Relaxed point defects in BaSe2S (P-421m)

Each is one defect in a periodic cell, named by the atoms that it adds and removes. Nearby atoms may have rearranged, and its site needn't be the most stable one. Unless it was free, the lattice is the bulk crystal's, which may come from another functional.

One Ba vacancy (Ba11S12Se24, charge -2), relaxed in r2SCAN+rVV10:
47
Lattice="7.1397 7.1397 0 -7.1397 7.1397 0 0 0 12.9017" pbc="T T T"
Ba -0.003 7.133 -0.001
S 0.031 3.566 0.876
S -0.003 10.704 0.872
Se -1.334 2.264 2.052
Se 1.339 4.945 2.074
Se -1.328 9.339 2.066
Se 1.332 12.028 2.058
Se 4.907 5.815 2.22
Se -4.901 8.481 2.214
Se -2.248 5.815 2.275
Se 2.247 8.469 2.262
S 3.559 7.085 3.46
S -3.568 7.201 3.461
Ba 0.004 0.009 4.15
Ba 0.001 7.14 4.297
Ba -3.559 10.71 4.271
Ba 3.567 10.71 4.27
S 0.01 3.579 5.14
S 0.007 10.697 5.141
Se -1.314 2.221 6.333
Se 1.315 12.071 6.334
Se 1.349 4.908 6.358
Se -1.337 9.375 6.36
Se -2.234 5.801 6.533
Se 2.235 8.48 6.532
Se 4.933 5.833 6.561
Se -4.922 8.458 6.557
S -3.565 7.135 7.752
S 3.559 7.139 7.755
Ba -3.571 3.57 8.61
Ba 0.001 7.135 8.603
Ba -3.559 10.716 8.615
Ba -7.136 7.141 8.75
S -0.042 3.577 9.433
S 0.063 10.697 9.432
Se 1.336 4.897 10.63
Se -1.326 9.383 10.619
Se -1.331 2.242 10.666
Se 1.334 12.04 10.677
Se -2.198 5.81 10.822
Se 4.899 5.811 10.848
Se -4.878 8.473 10.831
Se 2.2 8.467 10.817
S -3.583 7.112 12.017
S 3.559 7.142 12.019
Ba -3.562 10.708 12.894
Ba 3.566 10.709 12.891

One Ba vacancy (Ba11S12Se24, charge -1, atomic moments summing to 0.6 μB), relaxed in r2SCAN+rVV10:
47
Lattice="7.1397 7.1397 0 -7.1397 7.1397 0 0 0 12.9017" pbc="T T T"
S 0.027 3.577 0.874
S -0.005 10.712 0.878
Se -1.319 2.275 2.046
Se 1.341 4.938 2.073
Se -1.327 9.358 2.067
Se 1.34 12.009 2.058
Se 4.9 5.838 2.2
Se -4.903 8.466 2.214
Se -2.256 5.819 2.257
Se 2.244 8.468 2.268
S 3.559 7.086 3.46
S -3.568 7.192 3.459
Ba -7.135 7.137 4.169
Ba -3.567 3.566 4.293
Ba 3.575 3.576 4.287
Ba -0.006 7.136 4.306
S 0.014 3.577 5.142
S 0.007 10.7 5.139
Se -1.306 2.216 6.329
Se 1.32 12.067 6.33
Se 1.346 4.908 6.36
Se -1.336 9.38 6.353
Se -2.237 5.801 6.538
Se 2.235 8.48 6.534
Se 4.927 5.834 6.562
Se -4.921 8.455 6.555
S -3.568 7.133 7.749
S 3.559 7.143 7.752
Ba 0 7.141 8.593
Ba -3.558 10.707 8.609
Ba 3.574 10.703 8.61
Ba -7.131 7.135 8.726
S -0.038 3.581 9.435
S 0.062 10.692 9.429
Se 1.341 4.899 10.632
Se -1.322 9.391 10.635
Se -1.3 2.242 10.686
Se 1.325 12.039 10.678
Se -2.204 5.809 10.818
Se -4.888 8.452 10.84
Se 2.202 8.473 10.811
Se 4.895 5.826 10.863
S -3.586 7.103 12.011
S 3.547 7.146 12.012
Ba -3.574 3.574 12.882
Ba 0.001 7.14 12.89
Ba -3.573 10.704 12.897

One Se vacancy (Ba12S12Se23, charge +1, atomic moments summing to 0.6 μB), relaxed in r2SCAN+rVV10:
47
Lattice="7.1397 7.1397 0 -7.1397 7.1397 0 0 0 12.9017" pbc="T T T"
S 0.047 10.742 0.841
S 0.048 3.602 0.962
Se -1.298 9.415 2.035
Se 1.382 12.075 2.035
Se -1.293 2.277 2.112
Se -2.182 5.845 2.24
Se 4.82 5.768 2.221
Se 2.186 8.383 2.221
Se -4.903 8.557 2.222
S 3.546 7.117 3.447
S -3.559 7.181 3.414
Ba -7.129 7.13 4.288
Ba 3.559 10.704 4.298
Ba -0.039 7.23 4.373
Ba -3.516 10.682 4.366
S 0.006 3.562 5.132
S -0.014 10.688 5.18
Se -1.321 2.237 6.346
Se 1.334 4.925 6.312
Se 1.335 12.041 6.34
Se -1.343 9.387 6.429
Se -2.246 5.803 6.533
Se 4.897 5.812 6.532
Se -4.915 8.466 6.537
Se 2.234 8.473 6.538
S -3.584 7.128 7.74
S 3.554 7.127 7.738
Ba 3.52 3.596 8.613
Ba 0.006 7.11 8.617
Ba 3.541 10.719 8.592
Ba 0.004 14.229 8.6
S 0.022 3.568 9.449
S 0.008 10.719 9.5
Se -1.353 2.215 10.573
Se 1.308 4.891 10.717
Se -1.353 9.373 10.661
Se 1.335 12.024 10.726
Se -2.249 5.797 10.821
Se -4.919 8.465 10.794
Se 4.892 5.794 10.869
Se 2.232 8.468 10.859
S -3.59 7.138 12.009
S 3.526 7.101 12.066
Ba -0.017 0.058 12.882
Ba -3.487 3.534 12.892
Ba -0.052 7.123 12.858
Ba -3.607 10.65 12.864

One S vacancy (Ba12S11Se24, charge +2), relaxed in r2SCAN+rVV10:
47
Lattice="7.1397 7.1397 0 -7.1397 7.1397 0 0 0 12.9017" pbc="T T T"
S 0.015 10.707 0.904
Se 0.814 4.405 1.932
Se -0.835 2.72 1.998
Se -1.314 9.359 2.095
Se 1.355 12.051 2.095
Se -2.231 5.775 2.245
Se 4.913 5.838 2.215
Se 2.246 8.414 2.212
Se -4.886 8.524 2.236
S -3.584 7.127 3.367
S 3.584 7.132 3.441
Ba -0.046 0.073 4.329
Ba 3.572 3.651 4.337
Ba 0.049 7.11 4.339
Ba 3.574 10.649 4.336
S 0.007 10.688 5.126
S -0.012 3.575 5.239
Se -1.336 9.376 6.33
Se 1.319 12.047 6.315
Se -1.342 2.248 6.439
Se 1.339 4.895 6.433
Se -2.262 5.807 6.508
Se -4.9 8.48 6.517
Se 2.219 8.47 6.547
Se 4.898 5.827 6.555
S -3.588 7.131 7.721
S 3.549 7.141 7.755
Ba -7.123 7.148 8.596
Ba -0.034 7.131 8.591
Ba -3.557 10.695 8.597
Ba 3.552 10.726 8.599
S 0.002 3.569 9.427
S -0.004 10.719 9.482
Se 1.331 4.878 10.647
Se -1.321 2.267 10.66
Se -1.325 9.387 10.686
Se 1.335 12.038 10.684
Se 4.901 5.835 10.848
Se 2.231 8.455 10.844
Se -2.246 5.805 10.882
Se -4.903 8.48 10.879
S -3.57 7.148 12.077
S 3.565 7.143 12.064
Ba 0.015 7.146 12.857
Ba -3.529 10.727 12.878
Ba 3.55 10.677 12.878
Ba 0.004 14.26 12.872

One S vacancy (Ba12S11Se24, charge -2), relaxed in r2SCAN+rVV10:
47
Lattice="7.1397 7.1397 0 -7.1397 7.1397 0 0 0 12.9017" pbc="T T T"
Ba 3.49 3.673 0.085
Ba 0.108 7.045 0.095
Ba 7.035 7.23 0.093
Ba 3.644 10.608 0.085
S 0.007 10.707 0.872
Se -1.32 2.272 2.011
Se 1.324 4.876 2.031
Se -1.345 9.359 2.057
Se 1.346 12.06 2.069
Se -2.174 5.735 2.211
Se -4.957 8.544 2.208
Se 4.899 5.818 2.322
Se 2.243 8.463 2.316
S -3.58 7.128 3.343
S 3.572 7.144 3.533
Ba -0.075 0.167 4.217
Ba -3.439 3.502 4.217
Ba 3.44 3.639 4.22
Ba 0.075 6.98 4.224
S 0.009 10.704 5.103
S 0.008 3.571 5.18
Se -1.339 9.363 6.286
Se 1.338 12.061 6.291
Se -1.332 2.255 6.437
Se 1.336 4.893 6.448
Se 4.915 5.808 6.541
Se 2.229 8.482 6.543
Se -2.233 5.805 6.555
Se -4.902 8.475 6.561
S 3.567 7.138 7.742
S -3.57 7.135 7.76
Ba -3.608 3.614 8.591
Ba -0.038 7.177 8.6
Ba -3.524 10.679 8.591
Ba 0.028 14.25 8.599
S 0.001 3.563 9.369
S 0.001 10.709 9.482
Se -1.333 2.248 10.594
Se 1.324 4.892 10.593
Se -1.334 9.379 10.697
Se 1.33 12.049 10.698
Se 4.911 5.803 10.827
Se 2.222 8.481 10.816
Se -2.23 5.806 10.901
Se -4.908 8.482 10.891
S 3.552 7.132 12.007
S -3.585 7.133 12.099

One S vacancy (Ba12S11Se24, charge +1, atomic moments summing to 0.6 μB), relaxed in r2SCAN+rVV10:
47
Lattice="7.1397 7.1397 0 -7.1397 7.1397 0 0 0 12.9017" pbc="T T T"
S 0.012 10.708 0.89
Se -0.845 2.718 1.971
Se 0.824 4.402 1.951
Se -1.338 9.375 2.081
Se 1.352 12.049 2.087
Se 4.903 5.848 2.225
Se 2.247 8.428 2.227
Se -2.233 5.773 2.253
Se -4.896 8.514 2.254
S -3.574 7.134 3.394
S 3.576 7.137 3.471
Ba -0.037 0.052 4.337
Ba 3.564 3.646 4.336
Ba 0.036 7.099 4.336
Ba 3.578 10.645 4.34
S 0.005 10.701 5.115
S -0.002 3.569 5.227
Se -1.338 9.371 6.314
Se 1.325 12.053 6.317
Se -1.341 2.239 6.428
Se 1.337 4.907 6.426
Se -2.249 5.8 6.525
Se -4.896 8.484 6.524
Se 2.219 8.469 6.548
Se 4.914 5.823 6.557
S -3.578 7.135 7.728
S 3.557 7.14 7.753
Ba -0.031 7.13 8.6
Ba -7.117 7.153 8.605
Ba -3.557 10.704 8.594
Ba 3.555 10.719 8.595
S 0.002 3.566 9.425
S 0.002 10.713 9.48
Se 1.324 4.89 10.649
Se -1.325 2.255 10.656
Se -1.33 9.379 10.683
Se 1.334 12.046 10.684
Se 4.907 5.822 10.844
Se 2.232 8.463 10.836
Se -2.243 5.795 10.882
Se -4.898 8.49 10.872
S -3.575 7.142 12.075
S 3.566 7.142 12.055
Ba 0.006 7.152 12.865
Ba -3.538 10.733 12.864
Ba 3.545 10.677 12.866
Ba 0.006 14.264 12.867

One S vacancy (Ba12S11Se24, charge -1, atomic moments summing to 0.6 μB), relaxed in r2SCAN+rVV10:
47
Lattice="7.1397 7.1397 0 -7.1397 7.1397 0 0 0 12.9017" pbc="T T T"
Ba -0.058 0.066 0.061
Ba -3.515 3.523 0.053
Ba 3.513 3.615 0.052
Ba 0.062 7.074 0.06
S 0.008 10.708 0.871
Se -1.12 2.467 2.02
Se 1.118 4.673 2.022
Se -1.339 9.365 2.062
Se 1.341 12.058 2.071
Se -2.203 5.774 2.235
Se -4.93 8.508 2.233
Se 4.886 5.823 2.266
Se 2.253 8.459 2.261
S -3.579 7.129 3.398
S 3.568 7.142 3.49
Ba -0.05 0.118 4.248
Ba -3.468 3.527 4.241
Ba 3.467 3.613 4.242
Ba 0.05 7.023 4.248
S 0.01 10.705 5.096
S 0.005 3.569 5.206
Se -1.337 9.367 6.285
Se 1.336 12.057 6.293
Se -1.337 2.246 6.431
Se 1.339 4.9 6.437
Se -2.23 5.806 6.548
Se 4.908 5.807 6.529
Se 2.233 8.481 6.528
Se -4.904 8.474 6.551
S -3.571 7.134 7.749
S 3.564 7.137 7.733
Ba -0.022 7.172 8.597
Ba -3.528 10.685 8.589
Ba 3.534 10.743 8.59
Ba 0.013 14.254 8.599
S 0.001 3.564 9.385
S 0.004 10.71 9.491
Se -1.333 2.251 10.613
Se 1.326 4.89 10.609
Se -1.332 9.376 10.7
Se 1.329 12.051 10.704
Se 2.229 8.481 10.845
Se -2.229 5.808 10.892
Se 4.906 5.804 10.858
Se -4.91 8.479 10.881
S 3.561 7.141 12.046
S -3.581 7.136 12.091

One interstitial Ba atom (Ba13S12Se24, charge +2), loosely relaxed in r2SCAN+rVV10:
49
Lattice="7.1397 7.1397 0 -7.1397 7.1397 0 0 0 12.9017" pbc="T T T"
Ba 3.412 10.759 0.043
Ba -0.118 13.84 0.022
S 0.1 10.636 0.998
Se 1.694 4.865 1.963
Se -1.392 2.227 2.066
Se -5.104 8.611 2.051
Se -1.206 9.218 2.14
S -0.497 4.319 2.155
Se 1.333 12.054 2.22
Se 4.841 5.751 2.317
Se -2.44 6.065 2.303
Se 2.336 8.47 2.297
S -3.954 7.263 3.396
S 3.606 7.146 3.557
Ba 0.189 6.992 4.313
Ba 7.081 7.192 4.345
Ba -3.546 10.516 4.324
Ba -3.52 3.553 4.356
S 0.044 10.648 5.077
S 0.039 3.476 5.273
Se -1.234 9.267 6.279
Se 1.311 12.042 6.28
Se 1.441 4.791 6.412
Se -2.185 5.817 6.425
Se -1.344 2.209 6.477
Se 4.905 5.712 6.466
Se 2.31 8.453 6.523
Se -4.918 8.399 6.618
S -3.502 7.071 7.721
S 3.621 7.068 7.694
Ba -3.641 3.738 8.499
Ba 0.046 7.115 8.489
Ba -3.414 10.537 8.52
Ba -0.045 14.158 8.542
S 0.049 3.542 9.162
S 0.069 10.665 9.415
Se -1.469 2.245 10.321
Se 1.455 4.923 10.36
Se -1.188 9.251 10.601
Se 1.339 12.023 10.654
Se 4.881 5.718 10.765
Se -4.81 8.3 10.828
Se 2.369 8.481 10.776
Se -2.106 5.763 11.03
S 3.617 7.092 12.004
S -3.513 7.074 12.213
Ba 0.426 3.089 12.498
Ba 0.251 7.219 12.888
Ba -3.091 10.518 12.866

One interstitial Ba atom (Ba13S12Se24, charge +1, atomic moments summing to 0.6 μB), loosely relaxed in r2SCAN+rVV10:
49
Lattice="7.1397 7.1397 0 -7.1397 7.1397 0 0 0 12.9017" pbc="T T T"
Ba 0.19 7.222 0.022
Ba 3.42 10.728 0.064
Ba -0.172 13.862 0.063
S 0.096 10.654 1.018
Se -1.551 2.024 1.921
Se 1.788 5.052 1.868
Se -5.094 8.645 2.019
S -0.355 4.308 2.171
Se -1.226 9.251 2.165
Se 1.367 12.086 2.236
Se -2.296 5.961 2.294
Se 2.289 8.464 2.348
Se 4.871 5.757 2.397
S -3.959 7.232 3.308
S 3.576 7.143 3.604
Ba -0.038 0.119 4.3
Ba -3.446 3.516 4.311
Ba 0.164 6.954 4.302
Ba -3.595 10.534 4.293
S 0.039 10.655 5.068
S 0.016 3.479 5.294
Se -1.25 9.28 6.27
Se 1.33 12.041 6.255
Se 1.432 4.791 6.425
Se -1.341 2.189 6.505
Se 4.911 5.723 6.462
Se -2.192 5.798 6.456
Se 2.29 8.453 6.525
Se -4.909 8.408 6.634
S -3.507 7.067 7.738
S 3.616 7.073 7.69
Ba -3.648 3.703 8.508
Ba 0.035 7.119 8.499
Ba -3.414 10.559 8.517
Ba -0.02 14.147 8.542
S 0.047 3.528 9.174
S 0.071 10.674 9.415
Se -1.448 2.222 10.338
Se 1.445 4.914 10.366
Se -1.207 9.273 10.597
Se 4.885 5.728 10.731
Se 1.339 12.027 10.663
Se -4.797 8.316 10.85
Se 2.331 8.475 10.769
Se -2.113 5.747 11.006
S 3.599 7.082 11.969
S -3.493 7.069 12.21
Ba 0.411 3.109 12.571
Ba -3.099 10.581 12.886

One interstitial Se atom (Ba12S12Se25, charge +2), loosely relaxed in r2SCAN+rVV10:
49
Lattice="7.1397 7.1397 0 -7.1397 7.1397 0 0 0 12.9017" pbc="T T T"
Ba -0.125 7.32 0.061
Ba -3.246 10.866 0.128
S 0.02 10.674 0.94
Se -0.429 4.061 1.334
Se -1.342 1.971 1.988
Se 1.368 12.036 2.087
Se -2.356 5.859 2.237
Se -4.855 8.583 2.224
Se 2.164 8.556 2.206
Se -1.335 9.433 2.203
Se 5.062 6.021 2.272
Se 1.549 5.212 2.408
S 3.25 6.9 3.2
S -3.624 7.264 3.538
Ba 3.569 10.646 4.314
Ba -6.937 7.213 4.362
Ba -0.143 7.196 4.407
Ba -3.555 10.707 4.42
S 0.013 3.587 5.208
S -0.029 10.688 5.208
Se 1.357 12.012 6.349
Se -1.318 2.207 6.357
Se 1.298 4.936 6.456
Se -2.299 5.758 6.5
Se 4.925 5.879 6.463
Se 2.183 8.42 6.536
Se -1.37 9.425 6.476
Se -4.85 8.538 6.663
S 3.557 7.112 7.724
S -3.544 7.102 7.777
Ba 3.501 10.64 8.534
Ba 3.622 3.729 8.618
Ba -0.186 7.161 8.569
Ba 0.046 14.206 8.55
S -0.247 3.464 9.3
S 0.001 10.696 9.42
Se -1.418 2.12 10.526
Se 1.376 11.975 10.627
Se -4.764 8.479 10.693
Se -1.357 9.422 10.656
Se 4.951 5.851 10.849
Se 2.138 8.282 10.774
Se -2.244 5.753 10.893
Se 1.176 4.653 11.04
S 3.54 7.11 12.042
S -3.543 7.164 12.045
S 0.857 3.115 12.508
Ba -6.922 7.012 12.798
Ba 3.491 10.572 12.831

One interstitial Se atom (Ba12S12Se25, charge +4), loosely relaxed in r2SCAN+rVV10:
49
Lattice="7.1397 7.1397 0 -7.1397 7.1397 0 0 0 12.9017" pbc="T T T"
S 0.197 11.019 0.591
S 0.135 3.464 0.862
Se -3.017 7.916 1.655
Se -1.005 9.497 1.89
Se 1.352 12.319 1.953
Se -1.367 2.419 2.118
Se 1.499 4.746 2.064
Se 4.863 5.873 2.064
Se -2.202 5.777 2.188
Se 2.194 8.486 2.194
Se -4.948 8.419 3.089
S 3.551 7.143 3.346
Ba 0.117 7.01 4.288
Ba 3.326 10.768 4.321
Ba -3.321 10.939 4.314
Ba 6.737 7.044 4.36
S -3.749 7.075 4.62
S -0.014 3.574 5.133
S -0.008 10.733 5.176
Se -4.774 8.299 6.213
Se -1.417 2.329 6.318
Se -1.276 9.287 6.292
Se 1.402 4.754 6.373
Se 2.21 8.465 6.45
Se 1.176 12.081 6.468
Se -2.289 5.804 6.615
Se 4.826 5.835 6.66
S 3.479 7.213 7.779
S -3.573 7.082 7.888
Ba 0.144 7.106 8.552
Ba 7.04 7.234 8.559
Ba -3.373 10.59 8.566
Ba 3.406 10.648 8.58
S 0.023 3.507 9.328
S 0.017 10.662 9.476
Se 1.435 4.748 10.521
Se -1.396 2.336 10.578
Se 1.244 12.14 10.625
Se -2.182 5.811 10.656
Se 4.895 5.861 10.717
Se -1.248 9.303 10.709
Se -4.901 8.475 10.762
Se 2.205 8.477 10.817
S -3.767 6.862 11.729
S 3.576 7.155 11.97
Ba 0.227 6.885 12.831
Ba 6.959 7.301 12.829
Ba 3.516 10.702 12.845
Ba -3.443 10.832 12.762

One interstitial Se atom (Ba12S12Se25, charge -2), loosely relaxed in r2SCAN+rVV10:
49
Lattice="7.1397 7.1397 0 -7.1397 7.1397 0 0 0 12.9017" pbc="T T T"
Ba -3.557 3.626 0.051
Ba -0.119 7.155 0.058
Ba -3.532 10.536 0.067
Ba 0.132 14.084 0.074
S 0.267 10.759 0.154
S -0.022 3.517 0.702
Se -1.356 2.114 1.889
Se 1.346 4.881 1.901
Se 2.101 8.575 2.081
Se -0.325 10.829 2.236
Se -5.102 5.445 2.342
Se -5.227 8.736 2.303
Se -1.842 8.821 2.331
Se 5.091 5.518 2.356
Se -1.84 5.393 2.528
S -3.56 6.994 2.959
S 3.356 7.264 3.389
Ba 0.031 0.048 4.301
Ba 3.395 3.491 4.331
Ba 0.167 7.096 4.32
Ba 3.616 10.476 4.288
S -0.01 3.489 5.283
S -0.038 10.518 5.278
Se 1.314 11.935 6.367
Se -1.331 2.127 6.463
Se 1.31 4.839 6.477
Se -2.252 5.716 6.496
Se 4.854 5.752 6.513
Se -1.437 9.245 6.451
Se -4.933 8.371 6.64
Se 2.208 8.428 6.705
S -3.551 7.006 7.77
S 3.563 7.035 7.818
Ba 3.522 3.56 8.622
Ba -0.045 7.042 8.624
Ba 3.637 10.641 8.599
Ba -0.081 14.169 8.604
S -0.061 10.586 9.294
S 0.005 3.499 9.511
Se 1.332 11.943 10.436
Se -1.412 9.281 10.509
Se -1.331 2.14 10.692
Se 1.319 4.859 10.722
Se -2.243 5.747 10.813
Se -4.931 8.389 10.794
Se 2.239 8.406 10.832
Se 4.9 5.721 10.879
S -3.589 7.079 12.008
S 3.546 7.067 12.058

One interstitial Se atom (Ba12S12Se25, charge +1, atomic moments summing to 0.7 μB), loosely relaxed in r2SCAN+rVV10:
49
Lattice="7.1397 7.1397 0 -7.1397 7.1397 0 0 0 12.9017" pbc="T T T"
Ba -0.093 7.351 0.073
Ba -3.246 10.839 0.114
S 0.014 10.695 0.946
Se -0.285 4.101 1.26
Se -1.329 2.133 1.992
Se 1.376 12.079 2.047
Se -2.355 5.889 2.248
Se 2.215 8.526 2.232
Se -4.862 8.583 2.217
Se -1.307 9.427 2.224
Se 5.034 5.963 2.284
Se 1.505 5.161 2.395
S 3.413 7.043 3.382
S -3.637 7.248 3.524
Ba -6.973 7.199 4.327
Ba 3.527 10.674 4.301
Ba -0.107 7.183 4.419
Ba -3.538 10.674 4.422
S -0.054 3.518 5.125
S -0.055 10.66 5.262
Se -1.408 2.138 6.233
Se 1.254 4.849 6.389
Se 1.32 12.025 6.38
Se -2.298 5.753 6.467
Se 4.884 5.818 6.518
Se -1.372 9.378 6.54
Se 2.148 8.396 6.606
Se -4.865 8.505 6.635
S -3.563 7.068 7.755
S 3.519 7.067 7.77
Ba 3.533 10.665 8.539
Ba -0.157 6.97 8.621
Ba 7.111 7.157 8.556
Ba 3.513 3.693 8.664
S -0.297 3.37 9.108
S 0.013 10.707 9.408
Se -1.475 2.159 10.493
Se -4.805 8.449 10.646
Se -1.344 9.389 10.603
Se 1.353 12.01 10.624
Se 4.979 5.851 10.843
Se 2.183 8.279 10.8
Se -2.23 5.754 10.931
Se 1.404 4.865 11.255
S -3.568 7.183 12.03
S 3.686 7.205 12.057
S 0.874 3.099 12.439
Ba -6.997 7.086 12.792
Ba 3.476 10.609 12.823

One interstitial Se atom (Ba12S12Se25, charge -1, atomic moments summing to 0.6 μB), loosely relaxed in r2SCAN+rVV10:
49
Lattice="7.1397 7.1397 0 -7.1397 7.1397 0 0 0 12.9017" pbc="T T T"
Ba -0.046 7.173 0.026
Ba -3.54 10.563 0.048
Ba 0.014 14.14 0.021
S 0.353 10.833 0.238
S -0.006 3.491 0.805
Se -1.345 2.128 2.008
Se 1.343 4.87 1.992
Se -5.194 5.352 2.056
Se 2.13 8.586 2.102
Se -5.19 8.644 2.29
Se -1.781 8.871 2.296
Se -0.394 10.77 2.278
Se -1.924 5.526 2.391
Se 4.997 5.534 2.392
S -3.828 6.813 3.075
S 3.376 7.246 3.381
Ba 0.155 7.111 4.336
Ba 3.598 10.55 4.283
Ba -0.018 14.22 4.316
Ba 3.406 3.477 4.381
S 0.002 3.506 5.221
S -0.037 10.528 5.304
Se -1.319 2.137 6.393
Se 1.328 11.945 6.372
Se 1.301 4.844 6.452
Se -2.229 5.735 6.494
Se 4.853 5.728 6.523
Se -1.426 9.248 6.481
Se -4.954 8.356 6.609
Se 2.225 8.451 6.669
S -3.552 7.024 7.748
S 3.563 7.049 7.791
Ba -3.485 3.526 8.585
Ba 3.504 3.521 8.632
Ba -0.006 7.065 8.634
Ba -0.073 14.153 8.6
S -0.018 10.614 9.354
S 0.026 3.512 9.5
Se 1.374 11.969 10.491
Se -1.376 9.307 10.566
Se -1.309 2.144 10.667
Se 1.324 4.85 10.741
Se -2.201 5.768 10.814
Se -4.924 8.386 10.819
Se 2.269 8.416 10.822
Se 4.884 5.705 10.863
S -3.552 7.086 12.015
S 3.557 7.065 12.056
Ba -3.472 3.552 12.887

One interstitial S atom (Ba12S13Se24, charge +2), loosely relaxed in r2SCAN+rVV10:
49
Lattice="7.1397 7.1397 0 -7.1397 7.1397 0 0 0 12.9017" pbc="T T T"
S 0.855 2.693 0.08
S -0.026 10.656 0.859
S -0.355 3.668 1.37
Se -4.945 8.395 2.016
Se -1.417 9.388 2.042
Se 1.277 11.972 2.112
Se -1.571 2.034 2.195
Se 2.173 8.571 2.229
Se 1.481 5.168 2.342
Se -2.27 5.814 2.281
Se 4.949 5.862 2.369
S 3.079 6.764 3.142
S -3.577 7.195 3.448
Ba -3.614 10.569 4.34
Ba -3.566 3.615 4.388
Ba -6.999 7.169 4.371
Ba -0.166 7.259 4.376
S 0.017 3.56 5.132
S 0.005 10.736 5.224
Se 1.316 4.95 6.306
Se -1.303 2.234 6.36
Se -1.357 9.459 6.447
Se 1.343 12.049 6.434
Se 4.894 5.851 6.488
Se 2.253 8.482 6.497
Se -2.211 5.83 6.573
Se -4.879 8.479 6.614
S 3.589 7.177 7.703
S -3.554 7.124 7.794
Ba 0.004 0.019 8.607
Ba -3.541 3.577 8.578
Ba 3.57 3.643 8.587
Ba -0.011 7.252 8.593
S 0.015 10.73 9.446
S 0.075 3.544 9.474
Se 1.327 5.012 10.565
Se 1.372 12.052 10.631
Se -1.282 2.322 10.723
Se 4.88 5.898 10.723
Se -1.347 9.45 10.664
Se -2.191 5.793 10.841
Se -4.787 8.459 10.837
Se 2.228 8.526 10.839
S 3.585 7.19 12.006
S -3.54 7.071 12.073
Ba -3.599 3.616 12.877
Ba 3.709 3.778 12.869
Ba -0.026 7.2 12.892
Ba -0.025 14.032 12.866

One interstitial S atom (Ba12S13Se24, charge +4), loosely relaxed in r2SCAN+rVV10:
49
Lattice="7.1397 7.1397 0 -7.1397 7.1397 0 0 0 12.9017" pbc="T T T"
S 0.061 3.503 0.85
S 0.138 10.807 0.859
S -3.845 7.781 1.45
Se -1.116 9.399 1.94
Se 4.863 5.825 2.018
Se -1.372 2.319 2.075
Se 1.376 4.828 2.06
Se -2.497 6.129 2.121
Se 2.214 8.495 2.135
Se 1.319 12.171 2.126
Se -5.014 8.524 3.202
S 3.556 7.135 3.265
Ba 3.82 3.832 4.339
Ba 0.07 7.128 4.276
Ba 3.481 10.733 4.295
Ba 6.752 6.975 4.368
S -3.669 7.247 4.701
S 0.009 3.575 5.114
S 0.03 10.706 5.15
Se 1.393 4.829 6.32
Se -1.311 2.301 6.357
Se -4.759 8.328 6.36
Se 2.26 8.445 6.368
Se -1.259 9.363 6.35
Se 1.286 12.04 6.393
Se -2.275 5.84 6.546
Se 4.873 5.814 6.682
S 3.491 7.199 7.737
S -3.487 7.023 7.976
Ba 0.171 7.179 8.531
Ba 3.442 10.57 8.551
Ba -3.416 10.672 8.623
Ba -0.003 14.235 8.613
S 0.076 3.543 9.354
S 0.045 10.684 9.468
Se -2.18 5.726 10.403
Se -1.27 2.26 10.568
Se 1.421 4.845 10.557
Se -4.835 8.447 10.67
Se -1.245 9.342 10.678
Se 1.356 12.039 10.658
Se 4.925 5.868 10.805
Se 2.225 8.467 10.868
S -3.488 6.968 11.678
S 3.591 7.15 12.039
Ba 0.034 0.109 12.84
Ba -3.55 3.611 12.8
Ba 3.612 3.611 12.786
Ba 0.043 6.961 12.77

One interstitial S atom (Ba12S13Se24, charge -2), loosely relaxed in r2SCAN+rVV10:
49
Lattice="7.1397 7.1397 0 -7.1397 7.1397 0 0 0 12.9017" pbc="T T T"
Ba 0.187 14.016 0.024
S 0.073 10.642 0.929
S -0.253 3.771 1.095
Se -1.416 9.382 2.043
Se -4.69 8.361 2.1
Se -1.298 2.122 2.155
Se 1.27 4.984 2.158
Se 2.198 8.385 2.178
Se 1.421 11.918 2.168
Se 4.999 5.849 2.387
Se -2.246 5.708 2.654
S 3.51 7.134 3.481
S -3.572 7.147 3.733
Ba 3.498 3.545 4.257
Ba -6.9 7.19 4.285
Ba 3.583 10.479 4.337
Ba -0.076 7.253 4.35
S 0.001 3.53 5.134
S -0.019 10.699 5.156
Se 1.271 4.982 6.278
Se 1.394 11.998 6.316
Se -1.257 2.172 6.384
Se -1.415 9.466 6.393
Se 4.971 5.898 6.453
Se -4.85 8.545 6.542
Se -2.285 5.749 6.553
Se 2.152 8.418 6.582
S 3.605 7.143 7.713
S -3.578 7.119 7.754
Ba 3.426 3.835 8.534
Ba -6.933 7.118 8.606
Ba -0.227 7.211 8.641
Ba 3.559 10.625 8.616
S -0.07 3.719 9.339
S 0.061 10.715 9.451
Se -1.274 2.173 10.454
Se -4.608 8.615 10.546
Se -1.616 9.465 10.541
Se 1.231 5.092 10.554
Se -2.335 5.658 10.749
Se 4.966 5.949 10.73
Se 1.43 11.973 10.704
Se 2.125 8.433 10.912
S 3.598 7.16 12.027
S 1.409 2.314 12.255
S -3.468 6.432 12.501
Ba -3.427 3.438 12.886
Ba 3.769 3.875 12.888
Ba -0.382 7.001 12.895
